Relaxed point defects in SnO (P4/nmm)

Each is one defect in a periodic cell, named by the atoms that it adds and removes. Nearby atoms may have rearranged, and its site needn't be the most stable one. Unless it was free, the lattice is the bulk crystal's, which may come from another functional.

One interstitial Sn atom (O24Sn25, charge +1, atomic moments summing to 0.6 μB), loosely relaxed in HSE06:
49
Lattice="7.5882 -3.7941 4.7675 3.7941 7.5882 -4.7675 -3.7941 7.5882 4.7675" pbc="T T T"
Sn 2.891 2.893 -1.364
Sn 2.859 6.725 -1.337
Sn 6.683 6.791 -1.14
Sn 2.922 10.405 -1.062
O 0.895 2.861 -0.322
O 4.832 2.891 -0.267
O 2.868 4.842 -0.302
O 6.705 4.809 -0.182
O 0.9 6.665 -0.126
O 4.741 6.72 -0.148
O 2.822 8.487 -0.001
O 0.974 10.433 -0.016
O 4.662 10.383 0.411
O 6.659 8.465 0.46
Sn 0.913 0.89 0.858
Sn 4.758 0.973 0.901
Sn 0.982 4.773 0.861
Sn 4.815 4.81 0.942
Sn 8.537 4.728 1.047
Sn 0.96 8.526 1.121
Sn 0.932 12.366 1.057
Sn 4.576 8.339 1.326
Sn 2.829 2.846 1.946
Sn 6.56 -0.902 3.489
Sn -0.878 6.565 3.479
Sn 2.89 10.438 3.459
Sn 6.57 10.366 3.512
Sn 6.631 6.61 3.609
Sn 6.525 2.885 3.671
Sn 2.866 6.495 3.694
O -2.859 6.578 4.51
O -0.91 8.481 4.457
O 6.568 -2.872 4.553
Sn 2.836 2.817 4.565
O 6.626 0.954 4.733
O 2.843 8.487 4.652
O 6.606 8.532 4.726
O 4.712 10.405 4.71
O 4.782 -0.911 4.788
O -0.927 4.753 4.752
O 6.63 4.765 4.803
O 0.943 6.606 4.786
O 4.744 6.603 4.808
O 4.802 2.836 5.195
O 2.823 4.761 5.231
Sn 4.715 8.554 5.871
Sn 4.922 0.779 6.132
Sn 0.762 4.875 6.125
Sn 4.887 4.872 6.137

One interstitial Sn atom (O24Sn25), loosely relaxed in HSE06:
49
Lattice="7.5882 -3.7941 4.7675 3.7941 7.5882 -4.7675 -3.7941 7.5882 4.7675" pbc="T T T"
Sn 4.11 3.908 -1.266
Sn 2.81 10.41 -1.177
Sn 6.524 6.553 -0.999
Sn 2.849 6.658 -0.935
O 10.308 4.769 -0.051
O 0.908 10.464 -0.059
O 6.528 8.563 0.02
O 4.635 10.433 0.027
O 2.762 0.836 0.071
O 0.822 2.808 0.119
O 0.98 6.632 0.137
O 2.798 8.558 0.053
O 8.569 2.84 0.334
O 2.901 4.803 0.34
O 6.725 4.812 0.317
O 4.73 6.676 0.26
O 4.964 2.768 0.417
Sn 0.871 12.527 0.792
Sn 0.81 0.831 1.148
Sn 4.667 0.848 1.233
Sn 0.933 4.69 1.245
Sn 0.901 8.571 1.171
Sn 8.603 4.784 1.327
Sn 4.709 8.61 1.26
Sn 4.825 4.825 1.502
Sn -1.768 9.752 3.27
Sn 2.672 2.727 3.491
Sn -0.901 6.664 3.46
Sn 6.429 10.524 3.492
Sn 6.497 -0.903 3.634
Sn 6.73 2.806 3.62
Sn 6.577 6.557 3.612
Sn 2.861 6.68 3.59
Sn 3.01 10.409 3.922
O 4.669 2.729 4.422
O -2.988 6.712 4.368
O 2.69 4.673 4.513
O -0.974 4.838 4.611
O 6.483 8.497 4.565
O 0.966 6.702 4.661
O 4.705 -0.859 4.81
O 6.644 0.992 4.796
O 6.626 4.647 4.808
O 4.712 6.452 4.787
O 2.977 8.443 4.889
Sn 4.523 4.495 5.745
Sn 4.68 1.025 5.841
Sn 0.916 4.782 5.81
Sn 4.808 8.402 5.973

One interstitial Sn atom (O24Sn25, charge +4), loosely relaxed in HSE06:
49
Lattice="7.5882 -3.7941 4.7675 3.7941 7.5882 -4.7675 -3.7941 7.5882 4.7675" pbc="T T T"
Sn 4.24 8.564 -2.77
Sn 3.195 3.133 -1.335
Sn 6.608 6.643 -1.099
Sn 2.877 6.759 -0.894
Sn 2.866 10.325 -0.899
O 1.13 2.951 -0.49
O 2.973 4.863 -0.041
O 0.981 6.62 0.032
O 8.55 6.586 -0.003
O 0.976 10.443 0.049
O 4.756 2.906 0.105
O 6.602 4.764 0.059
O 4.82 10.365 0.088
O 4.783 6.742 0.159
O 2.879 8.553 0.331
Sn 1.021 4.604 1.007
Sn 1.007 12.467 1.035
Sn 4.62 0.946 1.06
Sn 8.457 4.74 1.144
Sn 4.788 4.778 1.283
Sn 0.935 8.544 1.329
Sn 4.872 8.544 1.282
Sn -0.604 6.336 3.43
Sn 6.407 -0.725 3.475
Sn 6.405 10.2 3.472
Sn 2.908 2.808 3.693
Sn 6.674 2.87 3.669
Sn 6.688 6.623 3.674
Sn 2.882 6.662 3.69
Sn 2.794 10.448 3.657
Sn -2.716 8.527 3.83
O -0.74 8.55 4.284
O -2.604 6.553 4.356
O 6.616 0.928 4.733
O -0.837 4.615 4.737
O 6.621 8.558 4.739
O 4.717 10.47 4.727
O 2.949 0.932 4.843
O 1 6.542 4.815
O 2.834 8.549 4.807
O 4.797 2.858 4.927
O 2.918 4.726 4.88
O 6.637 4.751 4.863
O 4.761 6.639 4.895
O 6.912 -2.826 4.957
Sn 4.769 4.748 5.769
Sn 4.786 0.894 5.984
Sn 0.998 4.697 6.008
Sn 4.719 8.594 5.957

One interstitial Sn atom (O24Sn25, charge -2), relaxed in HSE06:
49
Lattice="7.5882 -3.7941 4.7675 3.7941 7.5882 -4.7675 -3.7941 7.5882 4.7675" pbc="T T T"
Sn 2.836 6.696 -1.368
Sn 2.881 2.881 -1.231
Sn 6.685 6.817 -1.177
Sn 2.95 10.418 -1.074
O 6.73 4.822 -0.272
O 0.87 6.737 -0.271
O 0.863 2.847 -0.231
O 4.894 2.878 -0.215
O 10.317 4.693 -0.158
O 2.861 4.889 -0.222
O 4.76 6.775 -0.225
O 2.817 8.483 -0.034
O 0.975 10.434 -0.037
O 4.663 10.372 0.415
O 6.702 8.481 0.511
Sn 8.497 4.737 1.015
Sn 0.962 4.8 1.015
Sn 0.936 8.488 1.043
Sn 0.981 0.951 1.077
Sn 4.803 0.963 1.065
Sn 4.839 4.795 1.058
Sn 0.923 12.364 1.065
Sn 4.591 8.314 1.297
Sn 2.895 2.922 2.046
Sn 2.874 10.425 3.433
Sn 6.588 -0.945 3.475
Sn -0.92 6.598 3.482
Sn 6.503 2.876 3.577
Sn 2.832 6.448 3.597
Sn 6.62 6.627 3.556
Sn 6.581 10.392 3.574
O 2.905 8.448 4.475
O 6.55 0.957 4.57
Sn 2.858 2.826 4.567
O -2.888 6.542 4.559
O -0.907 8.449 4.577
O -0.949 4.735 4.745
O 6.619 4.792 4.739
O 0.949 6.516 4.656
O 4.731 6.57 4.745
O 4.668 10.395 4.723
O 4.774 -0.91 4.776
O 6.57 8.516 4.762
O 4.841 2.869 5.231
O 2.847 4.754 5.303
Sn 4.631 8.508 5.811
Sn 4.984 0.8 6.093
Sn 0.783 4.91 6.101
Sn 4.907 4.886 6.131

One interstitial Sn atom (O24Sn25, charge -1, atomic moments summing to 0.6 μB), relaxed in HSE06:
49
Lattice="7.5882 -3.7941 4.7675 3.7941 7.5882 -4.7675 -3.7941 7.5882 4.7675" pbc="T T T"
Sn 4.332 4.272 -1.68
Sn 2.9 10.262 -1.243
Sn 6.519 6.552 -0.997
Sn 2.781 6.631 -0.881
O 0.901 10.383 -0.33
O 2.805 0.91 0.024
O 10.388 4.729 -0.009
O 4.685 10.376 0.039
O 0.882 2.832 0.119
O 6.61 8.554 0.094
O 0.83 6.692 0.192
O 4.727 6.726 0.245
O 2.786 8.568 0.165
O 8.565 2.819 0.275
O 6.735 4.793 0.283
O 4.967 2.755 0.503
O 2.744 4.956 0.484
Sn 0.872 12.305 0.509
Sn 0.887 0.846 1.145
Sn 0.846 8.622 1.18
Sn 4.68 0.855 1.29
Sn 0.859 4.717 1.297
Sn 8.588 4.764 1.316
Sn 4.717 8.567 1.307
Sn 4.681 4.702 1.387
Sn -1.516 10.005 3.315
Sn 6.451 6.495 3.486
Sn -0.89 6.7 3.466
Sn 6.41 10.518 3.515
Sn 6.557 -0.939 3.649
Sn 2.748 2.738 3.589
Sn 6.686 2.835 3.631
Sn 2.803 6.659 3.634
Sn 2.877 10.398 3.934
O -0.975 4.731 4.515
O -2.938 6.616 4.456
O 6.496 8.47 4.489
O 4.703 2.765 4.576
O 2.698 4.685 4.626
O 6.636 0.956 4.74
O 0.894 6.646 4.726
O 4.773 -0.917 4.839
O 6.552 4.731 4.789
O 4.666 6.514 4.789
O 2.885 8.413 4.948
Sn 0.874 4.73 5.829
Sn 4.733 0.976 5.871
Sn 4.591 4.599 5.872
Sn 4.783 8.412 5.976

One interstitial Sn atom (O24Sn25, charge +3, atomic moments summing to 0.7 μB), relaxed in HSE06:
49
Lattice="7.5882 -3.7941 4.7675 3.7941 7.5882 -4.7675 -3.7941 7.5882 4.7675" pbc="T T T"
Sn 4.366 8.501 -2.611
Sn 3.099 3.07 -1.297
Sn 6.625 6.607 -1.078
Sn 2.884 10.344 -0.908
Sn 2.896 6.741 -0.847
O 1.134 2.989 -0.344
O 6.597 4.733 0.04
O 2.995 4.855 0.005
O 0.994 6.621 0.038
O 0.982 10.465 0.028
O 4.734 2.852 0.081
O 4.845 10.383 0.114
O 4.81 6.737 0.218
O 2.892 8.571 0.362
O 10.672 4.609 0.571
Sn 4.588 0.921 1.033
Sn 0.997 12.47 1.029
Sn 0.999 4.622 1.058
Sn 8.528 4.726 1.171
Sn 4.808 4.748 1.277
Sn 0.914 8.564 1.299
Sn 4.889 8.557 1.295
Sn 6.385 -0.634 3.36
Sn -0.703 6.429 3.415
Sn 6.404 10.187 3.447
Sn 6.713 2.87 3.608
Sn 6.715 6.638 3.601
Sn 2.924 2.835 3.684
Sn 2.887 6.665 3.653
Sn 2.79 10.438 3.651
Sn -2.964 8.56 3.894
O -0.895 8.536 4.327
O -2.646 6.522 4.373
O 4.801 -1.031 4.718
O 6.628 0.949 4.715
O -0.824 4.636 4.727
O 6.695 4.754 4.725
O 6.624 8.555 4.72
O 4.721 10.464 4.716
O 2.965 0.93 4.823
O 4.817 2.868 4.84
O 0.975 6.585 4.752
O 4.794 6.65 4.795
O 2.838 8.536 4.799
O 2.933 4.761 4.855
Sn 4.847 4.764 5.748
Sn 4.813 0.911 5.943
Sn 4.735 8.57 5.916
Sn 1.009 4.733 5.965
